Relaxed structures from a DFT study of a free-standing (001) film of 6 cation layers cut from polar orthorhombic (Pca21) Hf0.5Zr0.5O2; polar axis c, Hf and Zr in alternate planes, with 1 H2O taken up on each face and 1 × (H⁺ taken off on the positive face and H⁺ added on the negative face) per 26 Å² cell

They can include metastable forms, forms that only their symmetry keeps from distorting, and reference structures, such as a clean host or a free molecule. Many lattices were held, and may come from another functional. Learned potentials proposed many of the starting structures, and made any amorphous part.

A film (4 H, 6 Hf, 26 O and 6 Zr atoms), relaxed in r2SCAN+rVV10:
42
Lattice="5.0381 0 0 -0.0016 5.2489 0 0 0 30.5" pbc="T T F"
H 3.598 4.762 6.987
O 2.872 4.101 7.069
O 4.731 0.7 7.684
O 0.636 3.15 8.157
Zr 3.866 2.482 8.332
Hf 1.317 4.982 8.354
O 2.386 1.243 9.322
O 2.841 3.9 9.593
O 4.603 1.992 10.29
O 0.485 4.689 10.282
Zr 1.379 2.803 10.734
Hf 3.693 0.171 10.811
O 2.295 1.354 11.972
O 2.739 4.003 12.062
O 4.63 0.643 12.699
O 0.416 3.27 12.672
Zr 3.699 2.453 13.284
Hf 1.34 5.059 13.292
O 2.295 1.227 14.539
O 2.719 3.871 14.569
O 0.356 4.572 15.145
O 4.627 1.952 15.194
Hf 3.67 0.167 15.807
Zr 1.34 2.793 15.806
O 2.307 1.375 17.091
O 2.715 4.032 17.096
O 4.669 0.66 17.659
O 0.382 3.324 17.674
Zr 3.717 2.459 18.324
Hf 1.335 5.076 18.352
O 2.309 1.228 19.619
O 2.768 3.874 19.633
O 4.776 1.883 20.104
O 0.377 4.538 20.244
Hf 3.67 0.196 20.746
Zr 1.386 2.79 20.951
O 2.907 1.636 22.103
O 2.608 4.303 22.138
H 3.623 2.198 22.477
O 0.285 2.659 22.67
H 2.26 4.841 22.855
H 0.742 2.701 23.513

A film (4 H, 6 Hf, 26 O and 6 Zr atoms), relaxed in r2SCAN+rVV10:
42
Lattice="5.0381 0 0 -0.0016 5.2489 0 0 0 30.6" pbc="T T F"
H 1.423 2.025 7.01
O 2.129 1.354 7.13
O 0.367 3.322 7.774
O 4.43 0.554 8.187
Zr 3.736 2.362 8.387
Hf 1.186 5.101 8.44
O 2.683 3.903 9.406
O 2.209 1.264 9.661
O 0.41 4.621 10.35
O 4.539 2.056 10.362
Hf 3.652 0.193 10.824
Zr 1.342 2.794 10.873
O 2.305 1.359 12.136
O 2.741 4.008 12.051
O 4.649 0.648 12.726
O 0.434 3.268 12.796
Zr 3.705 2.441 13.362
Hf 1.349 5.074 13.367
O 2.307 1.224 14.643
O 2.734 3.876 14.618
O 0.371 4.579 15.227
O 4.64 1.945 15.266
Hf 3.682 0.164 15.89
Zr 1.351 2.794 15.876
O 2.316 1.376 17.177
O 2.723 4.027 17.164
O 4.676 0.657 17.742
O 0.39 3.323 17.746
Zr 3.728 2.458 18.403
Hf 1.346 5.073 18.428
O 2.318 1.226 19.7
O 2.779 3.874 19.706
O 4.786 1.881 20.183
O 0.388 4.534 20.321
Hf 3.682 0.194 20.823
Zr 1.399 2.787 21.028
O 2.92 1.63 22.183
O 2.622 4.296 22.214
H 3.637 2.191 22.557
O 0.302 2.649 22.749
H 2.276 4.83 22.933
H 0.763 2.679 23.59

A film (4 H, 6 Hf, 26 O and 6 Zr atoms), relaxed in r2SCAN+rVV10:
42
Lattice="5.0381 0 0 -0.0016 5.2489 0 0 0 30.4" pbc="T T F"
H 3.588 4.774 6.981
O 2.862 4.112 7.065
O 4.722 0.711 7.681
O 0.627 3.162 8.154
Zr 3.857 2.494 8.328
Hf 1.308 4.994 8.35
O 2.376 1.254 9.316
O 2.831 3.911 9.588
O 4.592 2.003 10.287
O 0.475 4.7 10.279
Zr 1.368 2.814 10.729
Hf 3.682 0.181 10.806
O 2.284 1.363 11.966
O 2.729 4.012 12.056
O 4.62 0.65 12.695
O 0.407 3.279 12.67
Zr 3.689 2.461 13.278
Hf 1.332 5.068 13.287
O 2.287 1.236 14.53
O 2.711 3.88 14.561
O 0.351 4.582 15.148
O 4.619 1.959 15.189
Hf 3.661 0.174 15.8
Zr 1.331 2.799 15.802
O 2.298 1.378 17.073
O 2.712 4.03 17.082
O 4.653 0.669 17.67
O 0.376 3.32 17.685
Zr 3.698 2.455 18.327
Hf 1.332 5.083 18.337
O 2.309 1.244 19.588
O 2.723 3.885 19.601
O 4.72 1.899 20.185
O 0.383 4.568 20.24
Hf 3.635 0.147 20.744
Zr 1.353 2.803 20.947
O 2.607 1.421 22.078
O 2.951 4.097 22.191
H 3.656 3.486 22.503
O 0.338 2.941 22.71
H 2.422 1.138 22.975
H 0.827 3.37 23.419
